Relaxed surfaces of Y6MoO12 (R-3)

Miller indices refer to the conventional cell with roughly a = 9.7 Å, c = 9.3 Å. A slab's termination, or an adsorbate's site, needn't be the most stable one. Unless it was free, the lattice is the bulk crystal's, which may come from another functional.

A (0001) slab with H added as an adsorbate (1 H, 3 Mo, 36 O and 18 Y atoms, net moment 1 μB), relaxed in r2SCAN with the first 35 atoms held:
58
Lattice="9.7499 0 0 4.875 8.4437 0 0 0 23.6091" pbc="T T F"
O 1.611 0.382 6.518
O 8.613 1.204 6.518
O 4.401 6.857 6.518
O 10.956 4.086 6.833
O 7.81 5.356 6.833
O 10.484 7.446 6.833
Mo 0 0 7.321
Y 8.921 3.508 7.31
Y 12.001 5.972 7.31
Y 8.328 7.408 7.31
Y 6.39 0.905 7.717
Y 2.464 2.458 7.717
Y 5.772 5.081 7.717
O 4.107 1.003 7.99
O 6.828 3.055 7.99
O 3.69 4.386 7.99
O 10.226 1.615 8.549
O 6.035 7.224 8.549
O 12.989 8.049 8.549
O 9.125 4.136 9.504
O 11.356 5.835 9.504
O 8.769 6.917 9.504
O 6.138 1.169 9.909
O 2.818 2.544 9.909
O 5.669 4.731 9.909
Y 4.057 0.711 10.339
Y 7.106 3.158 10.339
Y 3.462 4.575 10.339
Mo 9.75 5.629 10.555
Y 10.568 2.104 10.771
Y 6.288 6.683 10.771
Y 12.394 8.101 10.771
O 2.057 0.271 11.2
O 8.487 1.646 11.2
O 4.081 6.527 11.2
O 10.829 4.25 11.631
O 8.042 5.394 11.625
O 10.433 7.206 11.634
O 4.386 1.17 12.612
O 6.447 3.178 12.586
O 3.734 4.094 12.625
O 10.493 1.775 13.171
O 6.052 6.891 13.169
O 12.673 8.177 13.211
Y 2.396 0.355 13.397
Y 8.234 1.908 13.401
Y 4.04 6.228 13.379
Y 11.17 3.771 13.71
Y 10.479 7.967 13.684
Mo 4.894 2.895 13.83
Y 7.555 5.311 13.769
O 9.037 3.804 14.282
O 8.57 7.19 14.307
O 6.007 1.657 14.638
O 3.258 2.455 14.585
O 11.715 5.896 14.586
O 5.367 4.45 14.657
H 11.606 5.892 15.542

A (0001) slab with H added as an adsorbate (1 H, 3 Mo, 36 O and 18 Y atoms, net moment 1 μB), relaxed in r2SCAN with the first 35 atoms held:
58
Lattice="9.7499 0 0 4.875 8.4437 0 0 0 23.6091" pbc="T T F"
O 1.611 0.382 6.518
O 8.613 1.204 6.518
O 4.401 6.857 6.518
O 10.956 4.086 6.833
O 7.81 5.356 6.833
O 10.484 7.446 6.833
Mo 0 0 7.321
Y 8.921 3.508 7.31
Y 12.001 5.972 7.31
Y 8.328 7.408 7.31
Y 6.39 0.905 7.717
Y 2.464 2.458 7.717
Y 5.772 5.081 7.717
O 4.107 1.003 7.99
O 6.828 3.055 7.99
O 3.69 4.386 7.99
O 10.226 1.615 8.549
O 6.035 7.224 8.549
O 12.989 8.049 8.549
O 9.125 4.136 9.504
O 11.356 5.835 9.504
O 8.769 6.917 9.504
O 6.138 1.169 9.909
O 2.818 2.544 9.909
O 5.669 4.731 9.909
Y 4.057 0.711 10.339
Y 7.106 3.158 10.339
Y 3.462 4.575 10.339
Mo 9.75 5.629 10.555
Y 10.568 2.104 10.771
Y 6.288 6.683 10.771
Y 12.394 8.101 10.771
O 2.057 0.271 11.2
O 8.487 1.646 11.2
O 4.081 6.527 11.2
O 8.039 5.408 11.629
O 10.445 7.177 11.642
O 10.797 4.178 11.658
O 4.424 1.189 12.568
O 6.424 3.212 12.562
O 3.756 4.013 12.574
H 9.992 0.621 13.035
O 6.057 6.928 13.193
O 12.759 8.205 13.204
O 10.355 1.492 13.292
Y 2.58 0.306 13.435
Y 8.014 1.951 13.444
Y 4.005 6.165 13.401
Mo 4.825 2.84 13.779
Y 11.145 3.858 13.779
Y 7.511 5.301 13.757
Y 10.64 7.698 13.773
O 8.996 3.753 14.239
O 11.711 5.832 14.28
O 8.606 7.137 14.302
O 3.171 2.383 14.53
O 5.983 1.615 14.592
O 5.324 4.386 14.628

A (0001) slab (3 Mo, 36 O and 18 Y atoms), relaxed in HSE06+D4 with the first 35 atoms held:
57
Lattice="9.7499 0 0 4.875 8.4437 0 0 0 23.6091" pbc="T T F"
O 1.611 0.382 6.518
O 8.613 1.204 6.518
O 4.401 6.857 6.518
O 10.956 4.086 6.833
O 7.81 5.356 6.833
O 10.484 7.446 6.833
Mo 0 0 7.321
Y 8.921 3.508 7.31
Y 12.001 5.972 7.31
Y 8.328 7.408 7.31
Y 6.39 0.905 7.717
Y 2.464 2.458 7.717
Y 5.772 5.081 7.717
O 4.107 1.003 7.99
O 6.828 3.055 7.99
O 3.69 4.386 7.99
O 10.226 1.615 8.549
O 6.035 7.224 8.549
O 12.989 8.049 8.549
O 9.125 4.136 9.504
O 11.356 5.835 9.504
O 8.769 6.917 9.504
O 6.138 1.169 9.909
O 2.818 2.544 9.909
O 5.669 4.731 9.909
Y 4.057 0.711 10.339
Y 7.106 3.158 10.339
Y 3.462 4.575 10.339
Mo 9.75 5.629 10.555
Y 10.568 2.104 10.771
Y 6.288 6.683 10.771
Y 12.394 8.101 10.771
O 2.057 0.271 11.2
O 8.487 1.646 11.2
O 4.081 6.527 11.2
O 10.712 4.345 11.588
O 8.157 5.438 11.588
O 10.38 7.104 11.588
O 4.395 1.198 12.539
O 6.515 3.207 12.539
O 3.715 4.039 12.539
O 10.526 1.817 13.102
O 6.06 6.863 13.102
O 12.664 8.208 13.102
Y 2.413 0.356 13.364
Y 8.235 1.912 13.364
Y 3.976 6.176 13.364
Mo 4.875 2.815 13.759
Y 11.166 3.856 13.762
Y 7.506 5.29 13.762
Y 10.578 7.742 13.762
O 9.015 3.815 14.232
O 11.689 5.9 14.232
O 8.546 7.172 14.232
O 5.993 1.62 14.549
O 3.281 2.444 14.549
O 5.351 4.38 14.549

A (0001) slab with H added as an adsorbate (1 H, 3 Mo, 36 O and 18 Y atoms, net moment 1 μB), relaxed in HSE06+D4 with the first 35 atoms held:
58
Lattice="9.7499 0 0 4.875 8.4437 0 0 0 23.6091" pbc="T T F"
O 1.611 0.382 6.518
O 8.613 1.204 6.518
O 4.401 6.857 6.518
O 10.956 4.086 6.833
O 7.81 5.356 6.833
O 10.484 7.446 6.833
Mo 0 0 7.321
Y 8.921 3.508 7.31
Y 12.001 5.972 7.31
Y 8.328 7.408 7.31
Y 6.39 0.905 7.717
Y 2.464 2.458 7.717
Y 5.772 5.081 7.717
O 4.107 1.003 7.99
O 6.828 3.055 7.99
O 3.69 4.386 7.99
O 10.226 1.615 8.549
O 6.035 7.224 8.549
O 12.989 8.049 8.549
O 9.125 4.136 9.504
O 11.356 5.835 9.504
O 8.769 6.917 9.504
O 6.138 1.169 9.909
O 2.818 2.544 9.909
O 5.669 4.731 9.909
Y 4.057 0.711 10.339
Y 7.106 3.158 10.339
Y 3.462 4.575 10.339
Mo 9.75 5.629 10.555
Y 10.568 2.104 10.771
Y 6.288 6.683 10.771
Y 12.394 8.101 10.771
O 2.057 0.271 11.2
O 8.487 1.646 11.2
O 4.081 6.527 11.2
O 10.818 4.249 11.62
O 8.05 5.411 11.615
O 10.442 7.191 11.621
O 4.381 1.16 12.587
O 6.446 3.173 12.556
O 3.748 4.096 12.593
O 10.498 1.776 13.158
O 6.05 6.884 13.156
O 12.667 8.183 13.191
Y 4.036 6.23 13.346
Y 2.394 0.351 13.366
Y 8.233 1.911 13.371
Y 10.472 7.974 13.644
Y 11.166 3.768 13.68
Y 7.568 5.321 13.737
Mo 4.897 2.898 13.793
O 9.037 3.808 14.237
O 8.57 7.197 14.268
O 3.276 2.473 14.533
O 11.723 5.886 14.541
O 5.992 1.667 14.589
O 5.368 4.426 14.618
H 11.645 5.898 15.496
